Relaxed surfaces of HgXe35 (P-6m2)

Miller indices refer to the conventional cell with roughly a = 13.1 Å, c = 14.3 Å. A slab's termination, or an adsorbate's site, needn't be the most stable one. Unless it was free, the lattice is the bulk crystal's, which may come from another functional.

A (11-21) slab (2 Hg and 70 Xe atoms), relaxed in r2SCAN+rVV10 with the first 26 atoms held:
72
Lattice="19.1176 0 0 5.9928 18.1541 0 0 0 26.0605" pbc="T T F"
Xe 8.579 12.347 10.594
Xe 10.368 2.888 11.089
Xe 5.993 8.94 11.089
Hg 20.735 14.991 11.089
Xe 6.315 1.494 11.578
Xe 21.064 7.552 11.584
Xe 16.733 13.616 11.575
Xe 18.474 4.131 12.067
Xe 14.092 10.195 12.063
Xe 9.714 16.241 12.076
Xe 5.62 14.847 12.54
Xe 14.42 2.747 12.56
Xe 10.039 8.79 12.555
Xe 22.178 11.471 13.034
Xe 17.845 17.47 13.026
Xe 7.441 5.374 13.083
Xe 18.141 10.044 13.536
Xe 13.774 16.103 13.539
Xe 3.433 4.001 13.577
Xe 0.809 0.585 14.027
Xe 15.552 6.636 14.027
Xe 11.177 12.688 14.027
Xe 11.503 5.245 14.518
Xe 7.119 11.291 14.516
Xe 21.853 17.318 14.477
Xe 19.293 13.942 14.971
Xe 7.424 10.088 7.072
Xe 22.187 16.064 7.126
Xe 7.838 2.551 7.549
Xe 3.367 8.619 7.589
Xe 18.185 14.643 7.647
Xe 19.918 5.159 8.053
Xe 15.555 11.235 8.064
Xe 11.175 17.299 8.052
Xe 15.86 3.743 8.545
Xe 11.499 9.851 8.564
Xe 7.147 15.864 8.558
Xe 13.273 0.344 9.141
Xe 8.892 6.454 9.081
Xe 4.464 12.542 9.134
Xe 4.859 5.032 9.583
Xe 19.608 11.141 9.629
Xe 15.218 17.135 9.586
Xe 2.249 1.628 10.081
Xe 17.016 7.686 10.058
Xe 12.632 13.746 10.074
Xe 12.966 6.287 10.548
Xe 17.306 0.187 10.587
Xe 8.904 1.837 15.024
Xe 4.526 7.855 15.079
Xe 4.864 0.456 15.488
Xe 15.239 12.556 15.533
Xe 19.604 6.496 15.55
Xe 17.046 3.085 16.041
Xe 12.619 9.137 16.027
Xe 8.264 15.193 16.008
Xe 12.976 1.684 16.514
Xe 8.545 7.697 16.518
Xe 23.36 13.794 16.518
Hg 6.097 4.249 16.68
Xe 20.717 10.43 17.035
Xe 16.339 16.473 17.047
Xe 12.303 15.058 17.534
Xe 2.153 3.025 17.58
Xe 16.679 9.013 17.553
Xe 14.088 5.576 18.041
Xe 9.709 11.624 18.031
Xe 24.519 17.722 18.032
Xe 9.956 4.196 18.482
Xe 20.418 16.247 18.52
Xe 5.647 10.201 18.568
Xe 7.215 0.936 18.991

A (10-12) slab (2 Hg and 70 Xe atoms), relaxed in r2SCAN+rVV10 with the first 28 atoms held:
72
Lattice="12.9336 0 0 0 26.4582 0 0 0 26.5607" pbc="T T F"
Xe 2.156 24.699 11.129
Xe 10.778 24.699 11.129
Xe 6.467 24.7 11.183
Xe 6.467 4.33 11.462
Xe 0 17.559 11.462
Xe 4.31 17.567 11.458
Xe 8.624 17.567 11.458
Xe 2.132 8.299 13.074
Xe 6.467 8.308 13.11
Xe 10.802 8.299 13.074
Xe 0 21.546 13.123
Xe 4.335 21.574 13.147
Xe 8.599 21.574 13.147
Xe 0 1.169 13.449
Xe 6.467 14.398 13.449
Xe 4.327 1.138 13.468
Xe 8.607 1.138 13.468
Xe 2.147 14.396 13.451
Xe 10.786 14.396 13.451
Xe 0 5.151 15.107
Xe 2.158 18.381 15.112
Xe 10.776 18.381 15.112
Xe 0 11.237 15.436
Xe 4.305 11.232 15.439
Xe 8.629 11.232 15.439
Xe 2.195 24.47 15.433
Hg 6.467 24.466 15.436
Xe 10.739 24.47 15.433
Xe 0 17.833 7.038
Xe 2.13 4.753 7.114
Xe 10.804 4.753 7.114
Xe 2.136 10.49 7.425
Xe 10.798 10.49 7.425
Xe 0 23.914 7.378
Xe 6.467 14.656 9.032
Xe 0 1.445 9.081
Xe 4.304 1.409 9.066
Xe 8.63 1.409 9.066
Xe 2.151 14.618 9.069
Xe 10.783 14.618 9.069
Xe 2.168 20.735 9.443
Xe 6.467 20.739 9.398
Xe 10.766 20.735 9.443
Xe 4.308 7.493 9.484
Xe 8.625 7.493 9.484
Hg 0 7.471 9.64
Xe 0 11.419 11.079
Xe 4.316 11.477 11.097
Xe 8.618 11.477 11.097
Xe 2.138 4.348 11.438
Xe 10.795 4.348 11.438
Xe 4.306 5.134 15.118
Xe 8.627 5.134 15.118
Xe 6.467 18.361 15.123
Xe 6.467 1.914 17.082
Xe 2.135 1.972 17.131
Xe 10.798 1.972 17.131
Xe 4.3 15.2 17.148
Xe 8.634 15.2 17.148
Xe 0 15.219 17.19
Xe 4.344 21.329 17.426
Xe 8.59 21.329 17.426
Xe 6.467 8.034 17.463
Xe 2.158 8.078 17.489
Xe 10.776 8.078 17.489
Xe 0 21.329 17.524
Xe 4.311 25.254 19.108
Xe 8.623 25.254 19.108
Xe 6.467 12.006 19.19
Xe 4.286 4.841 19.519
Xe 8.647 4.841 19.519
Xe 6.467 18.136 19.528

A (21-30) slab (3 Hg and 105 Xe atoms), relaxed in r2SCAN+rVV10 with the first 41 atoms held:
108
Lattice="14.0786 0 0 0 34.219 0 0 0 26.9975" pbc="T T F"
Xe 0 4.038 11.363
Xe 7.039 4.066 11.384
Xe 0 15.454 11.41
Xe 0 26.886 11.38
Xe 7.039 26.886 11.38
Xe 3.476 1.612 11.83
Xe 10.602 1.612 11.83
Xe 3.476 13.027 11.877
Xe 10.602 13.027 11.877
Xe 3.512 24.44 11.851
Xe 10.567 24.44 11.851
Xe 0 8.186 12.8
Xe 7.039 8.152 12.799
Xe 0 19.554 12.792
Xe 7.039 19.554 12.792
Xe 0 30.993 12.77
Xe 7.039 30.961 12.783
Xe 3.512 5.704 13.259
Xe 10.567 5.704 13.259
Xe 3.523 17.109 13.262
Xe 10.556 17.109 13.262
Xe 3.512 28.518 13.264
Xe 10.567 28.518 13.264
Xe 0 0.803 14.165
Xe 7.039 0.819 14.195
Hg 0 12.221 14.203
Xe 7.039 12.221 14.203
Xe 0 23.63 14.242
Xe 7.039 23.634 14.208
Xe 3.476 9.804 14.668
Xe 10.602 9.804 14.668
Xe 3.523 21.183 14.673
Xe 10.556 21.183 14.673
Xe 3.523 32.59 14.673
Xe 10.556 32.59 14.673
Xe 0 4.888 15.614
Xe 7.039 4.888 15.614
Xe 0 16.259 15.597
Xe 7.039 16.287 15.617
Xe 0 27.675 15.643
Xe 7.039 27.692 15.614
Xe 0 3.16 7.149
Xe 7.039 26.069 7.055
Xe 3.477 12.109 7.507
Xe 10.601 12.109 7.507
Xe 3.493 23.549 7.509
Xe 10.586 23.549 7.509
Xe 3.352 0.589 7.573
Xe 10.727 0.589 7.573
Xe 7.039 7.365 8.44
Xe 7.039 18.762 8.426
Xe 0 30.415 8.432
Xe 0 7.345 8.473
Xe 0 18.751 8.455
Xe 7.039 30.193 8.474
Xe 3.555 4.816 8.952
Xe 10.523 4.816 8.952
Xe 3.509 16.231 8.956
Xe 10.569 16.231 8.956
Xe 3.469 27.702 8.961
Xe 10.609 27.702 8.961
Xe 7.039 0.049 9.899
Xe 7.039 11.445 9.937
Xe 7.039 22.824 9.946
Xe 0 11.417 10.031
Xe 0 22.827 9.96
Hg 0 0.03 10.148
Xe 3.527 8.927 10.43
Xe 10.552 8.927 10.43
Xe 3.522 20.338 10.423
Xe 10.556 20.338 10.423
Xe 3.499 31.769 10.475
Xe 10.579 31.769 10.475
Xe 7.039 15.494 11.347
Xe 3.52 2.421 16.098
Xe 10.559 2.421 16.098
Xe 3.476 13.814 16.086
Xe 10.603 13.814 16.086
Xe 3.492 25.233 16.145
Xe 10.586 25.233 16.145
Xe 0 9.032 17.008
Xe 7.039 8.984 17.021
Xe 0 20.377 17.025
Xe 7.039 20.419 17.074
Xe 0 31.752 17.074
Xe 7.039 31.79 17.059
Xe 3.521 17.9 17.53
Xe 10.558 17.9 17.53
Xe 3.491 6.49 17.552
Xe 10.587 6.49 17.552
Xe 3.542 29.288 17.581
Xe 10.537 29.288 17.581
Hg 0 24.345 18.125
Xe 0 13.062 18.449
Xe 0 1.705 18.52
Xe 7.039 1.687 18.52
Xe 7.039 13.092 18.499
Xe 7.039 24.514 18.558
Xe 3.535 10.576 19.026
Xe 10.543 10.576 19.026
Xe 3.416 22.029 19.025
Xe 10.662 22.029 19.025
Xe 3.51 33.397 19.022
Xe 10.568 33.397 19.022
Xe 0 28.131 19.88
Xe 7.039 5.816 19.978
Xe 0 17.175 19.962
Xe 7.039 17.2 19.987

A (30-34) slab (5 Hg and 175 Xe atoms), relaxed in r2SCAN+rVV10 with the first 47 atoms held:
180
Lattice="12.9336 0 0 0 61.5726 0 0 0 27.1348" pbc="T T F"
Xe 6.467 5.683 12.267
Xe 2.132 16.034 12.302
Xe 6.467 16.002 12.283
Xe 10.802 16.034 12.302
Xe 2.158 26.25 12.275
Xe 10.776 26.25 12.275
Xe 2.156 36.517 12.277
Xe 6.467 36.528 12.33
Xe 10.778 36.517 12.277
Xe 6.467 46.777 12.272
Xe 6.467 57.041 12.277
Xe 0 9.052 13.987
Xe 4.319 9.05 13.989
Xe 8.614 9.05 13.989
Hg 0 19.314 13.987
Xe 4.272 19.318 13.984
Xe 8.661 19.318 13.984
Xe 0 29.577 13.987
Xe 4.31 29.583 13.981
Xe 8.624 29.583 13.981
Xe 0 39.839 13.987
Xe 4.327 39.812 14.012
Xe 8.607 39.812 14.012
Xe 0 50.101 13.987
Xe 4.305 50.097 13.991
Xe 8.629 50.097 13.991
Xe 0 60.363 13.987
Xe 4.335 60.386 13.965
Xe 8.599 60.386 13.965
Xe 0 3.012 14.833
Xe 4.335 2.996 14.8
Xe 8.599 2.996 14.8
Xe 0 13.276 14.838
Xe 4.309 13.282 14.847
Xe 8.625 13.282 14.847
Xe 0 23.49 14.828
Xe 4.311 23.542 14.843
Xe 8.622 23.542 14.843
Xe 0 33.809 14.844
Xe 0 44.066 14.843
Xe 4.309 44.058 14.836
Xe 8.625 44.058 14.836
Xe 4.311 54.324 14.838
Xe 8.622 54.324 14.838
Xe 4.335 33.842 14.863
Xe 8.599 33.842 14.863
Xe 0 54.336 14.891
Xe 2.158 0.873 7.043
Xe 10.776 0.873 7.043
Xe 6.467 11.144 7.026
Xe 6.467 21.397 7.007
Xe 6.467 0.884 7.147
Xe 0 4.236 8.799
Xe 0 14.48 8.786
Xe 4.305 14.498 8.8
Xe 8.629 14.498 8.8
Xe 0 24.677 8.794
Xe 4.3 24.727 8.802
Xe 8.634 24.727 8.802
Xe 0 34.973 8.772
Xe 4.315 34.988 8.789
Xe 8.619 34.988 8.789
Xe 4.211 45.251 8.771
Xe 8.722 45.251 8.771
Xe 0 55.503 8.754
Xe 4.311 55.538 8.771
Xe 8.623 55.538 8.771
Xe 4.334 4.174 8.874
Xe 8.6 4.174 8.874
Hg 0 45.273 9.28
Xe 0 8.486 9.629
Xe 0 28.973 9.632
Xe 4.311 28.996 9.626
Xe 8.623 28.996 9.626
Xe 0 39.24 9.629
Xe 0 49.41 9.611
Xe 4.311 49.509 9.632
Xe 8.622 49.509 9.632
Xe 4.308 8.434 9.664
Xe 8.625 8.434 9.664
Xe 0 18.73 9.723
Xe 4.304 18.716 9.659
Xe 8.63 18.716 9.659
Xe 4.313 39.243 9.651
Xe 8.62 39.243 9.651
Xe 0 59.746 9.675
Xe 4.335 59.796 9.727
Xe 8.598 59.796 9.727
Xe 2.187 1.506 11.401
Hg 6.467 1.5 11.439
Xe 10.747 1.506 11.401
Xe 2.163 11.783 11.41
Xe 6.467 11.772 11.401
Xe 10.77 11.783 11.41
Xe 6.467 22.024 11.409
Xe 2.157 32.297 11.423
Xe 6.467 32.305 11.425
Xe 10.777 32.297 11.423
Xe 2.147 42.552 11.416
Xe 6.467 42.564 11.4
Xe 10.786 42.552 11.416
Xe 2.145 52.808 11.404
Xe 6.467 52.821 11.405
Xe 10.788 52.808 11.404
Xe 2.14 21.993 11.458
Xe 10.793 21.993 11.458
Xe 2.149 5.738 12.273
Xe 10.784 5.738 12.273
Xe 6.467 26.264 12.259
Xe 2.162 46.787 12.289
Xe 10.771 46.787 12.289
Xe 2.154 57.035 12.263
Xe 10.779 57.035 12.263
Xe 2.128 16.623 16.548
Xe 10.806 16.623 16.548
Hg 6.467 37.144 16.545
Xe 2.159 6.32 16.579
Xe 6.467 6.321 16.578
Xe 10.774 6.32 16.579
Xe 6.467 16.605 16.573
Xe 2.151 26.846 16.595
Xe 6.467 26.844 16.594
Xe 10.782 26.846 16.595
Xe 2.198 37.14 16.555
Xe 10.735 37.14 16.555
Xe 2.157 47.391 16.591
Xe 6.467 47.386 16.596
Xe 10.777 47.391 16.591
Xe 2.163 57.644 16.555
Xe 6.467 57.636 16.597
Xe 10.77 57.644 16.555
Xe 2.13 20.795 17.344
Xe 10.804 20.795 17.344
Xe 2.148 0.281 17.422
Xe 6.467 0.294 17.41
Xe 10.785 0.281 17.422
Xe 2.156 10.558 17.421
Xe 6.467 10.561 17.427
Xe 10.777 10.558 17.421
Xe 6.467 20.817 17.387
Xe 6.467 41.28 17.392
Xe 2.139 41.354 17.434
Xe 10.794 41.354 17.434
Xe 2.154 31.088 17.463
Xe 6.467 31.055 17.455
Xe 10.78 31.088 17.463
Xe 2.129 51.635 17.466
Xe 6.467 51.63 17.455
Xe 10.805 51.635 17.466
Hg 0 54.987 18.784
Xe 4.35 34.456 19.116
Xe 8.583 34.456 19.116
Xe 0 3.598 19.207
Xe 4.311 3.589 19.193
Xe 8.623 3.589 19.193
Xe 0 13.881 19.194
Xe 4.306 13.887 19.195
Xe 8.627 13.887 19.195
Xe 0 24.079 19.202
Xe 4.305 24.084 19.21
Xe 8.628 24.084 19.21
Xe 0 34.501 19.204
Xe 4.324 44.623 19.196
Xe 8.61 44.623 19.196
Xe 0 44.721 19.235
Xe 4.217 54.944 19.225
Xe 8.716 54.944 19.225
Xe 4.306 18.166 20.046
Xe 8.628 18.166 20.046
Xe 4.31 38.639 20.002
Xe 8.624 38.639 20.002
Xe 0 58.963 20.036
Xe 0 7.872 20.069
Xe 4.311 7.865 20.071
Xe 8.622 7.865 20.071
Xe 0 18.16 20.063
Xe 4.269 48.908 20.093
Xe 8.665 48.908 20.093
Xe 4.309 59.21 20.08
Xe 8.624 59.21 20.08

A (11-22) slab (3 Hg and 105 Xe atoms), relaxed in r2SCAN+rVV10 with the first 36 atoms held:
108
Lattice="19.1176 0 0 0 22.4016 0 0 0 28.5973" pbc="T T F"
Xe 3.433 8.739 11.947
Xe 12.954 12.443 11.912
Xe 3.399 16.179 11.916
Xe 17.011 3.725 12.71
Xe 7.441 7.503 12.723
Xe 17.014 11.206 12.706
Xe 7.435 14.903 12.729
Xe 17.004 18.671 12.717
Xe 7.478 22.397 12.682
Xe 11.486 1.231 13.458
Xe 1.947 4.979 13.512
Xe 11.503 8.712 13.507
Xe 1.99 12.432 13.517
Xe 11.494 16.18 13.501
Xe 1.94 19.913 13.503
Xe 15.552 0 14.299
Xe 5.993 3.734 14.299
Xe 15.552 7.467 14.299
Hg 5.993 11.201 14.299
Xe 15.552 14.934 14.299
Xe 5.993 18.668 14.299
Xe 0.5 1.231 15.139
Xe 10.039 4.979 15.085
Xe 0.482 8.712 15.09
Xe 9.995 12.432 15.081
Xe 0.491 16.18 15.096
Xe 10.045 19.913 15.094
Xe 14.092 3.725 15.887
Xe 4.545 7.503 15.875
Xe 14.089 11.206 15.891
Xe 4.55 14.903 15.869
Xe 14.099 18.671 15.88
Xe 4.508 22.397 15.915
Xe 8.553 8.739 16.651
Xe 18.149 12.443 16.685
Xe 8.587 16.179 16.682
Xe 17.305 1.24 7.026
Xe 7.704 5.012 7.006
Xe 7.806 20.008 7.105
Xe 2.327 0.011 7.831
Xe 2.269 7.458 7.834
Xe 11.734 11.197 7.847
Xe 2.235 14.904 7.836
Xe 11.697 3.459 7.878
Xe 11.832 18.866 7.906
Xe 15.873 12.466 8.629
Xe 6.416 1.266 8.72
Xe 15.822 4.982 8.65
Xe 6.332 8.778 8.664
Xe 6.299 16.196 8.679
Xe 15.93 19.878 8.665
Xe 0.808 3.728 9.485
Xe 10.374 7.416 9.483
Xe 0.816 11.181 9.504
Xe 10.356 14.969 9.473
Xe 0.839 18.666 9.477
Hg 10.307 22.352 9.772
Xe 14.371 1.179 10.277
Xe 4.864 5 10.306
Xe 14.418 8.725 10.284
Xe 14.408 16.187 10.285
Xe 4.867 19.924 10.311
Xe 4.873 12.446 10.367
Xe 18.476 0.006 11.095
Xe 8.911 3.72 11.111
Xe 18.473 7.46 11.097
Xe 18.471 14.937 11.105
Xe 8.914 18.696 11.103
Xe 8.881 11.201 11.155
Xe 3.411 1.245 11.903
Xe 12.962 4.954 11.886
Xe 12.944 19.919 11.902
Xe 8.575 1.245 16.694
Xe 18.141 4.954 16.712
Xe 18.159 19.919 16.695
Xe 3.104 11.201 17.443
Xe 12.627 0.006 17.502
Xe 3.075 3.72 17.486
Xe 12.63 7.46 17.501
Xe 12.633 14.937 17.492
Xe 3.072 18.696 17.494
Xe 7.113 12.446 18.23
Xe 16.732 1.179 18.32
Xe 7.121 5 18.291
Xe 16.685 8.725 18.313
Xe 16.696 16.187 18.312
Xe 7.119 19.924 18.286
Hg 1.678 22.352 18.826
Xe 11.178 3.728 19.112
Xe 1.612 7.416 19.114
Xe 11.169 11.181 19.093
Xe 1.63 14.969 19.124
Xe 11.147 18.666 19.12
Xe 5.57 1.266 19.877
Xe 15.281 4.982 19.947
Xe 5.654 8.778 19.933
Xe 5.687 16.196 19.918
Xe 15.174 19.878 19.932
Xe 15.23 12.466 19.969
Xe 0.288 3.459 20.72
Xe 0.153 18.866 20.691
Xe 9.658 0.011 20.766
Xe 9.717 7.458 20.763
Xe 0.252 11.197 20.75
Xe 9.75 14.904 20.761
Xe 4.179 20.008 21.492
Xe 13.798 1.24 21.572
Xe 4.281 5.012 21.591

A (0001) slab (1 Hg and 35 Xe atoms), relaxed in r2SCAN+rVV10 with the first 9 atoms held:
36
Lattice="12.9336 0 0 -6.4668 11.2008 0 0 0 28.4248" pbc="T T F"
Xe 0 2.462 14.149
Xe -4.335 9.97 14.149
Xe 4.335 9.97 14.149
Xe 4.311 2.489 14.195
Xe 8.622 2.489 14.195
Xe -2.158 6.221 14.184
Xe 2.158 6.221 14.184
Xe 6.467 6.223 14.195
Xe 0 9.959 14.184
Xe 4.262 2.461 7.039
Xe 8.671 2.461 7.039
Xe 6.467 6.279 7.039
Xe 4.264 0 10.627
Xe 8.669 0 10.627
Xe -2.132 3.693 10.627
Xe 2.132 3.693 10.627
Xe 6.467 3.734 10.633
Xe -4.334 7.508 10.627
Xe 0 7.467 10.605
Xe 4.334 7.508 10.627
Hg 0 0 10.922
Xe 0 0 17.705
Xe 4.303 -0.001 17.718
Xe 8.63 -0.001 17.718
Xe -2.151 3.727 17.718
Xe 2.151 3.727 17.718
Xe -4.315 7.474 17.718
Xe 0 7.467 17.741
Xe 4.315 7.474 17.718
Xe 6.467 3.734 17.825
Xe 0 2.488 21.293
Xe -2.207 6.193 21.292
Xe 2.207 6.193 21.292
Xe -4.312 9.957 21.293
Xe 0 10.016 21.292
Xe 4.312 9.957 21.293
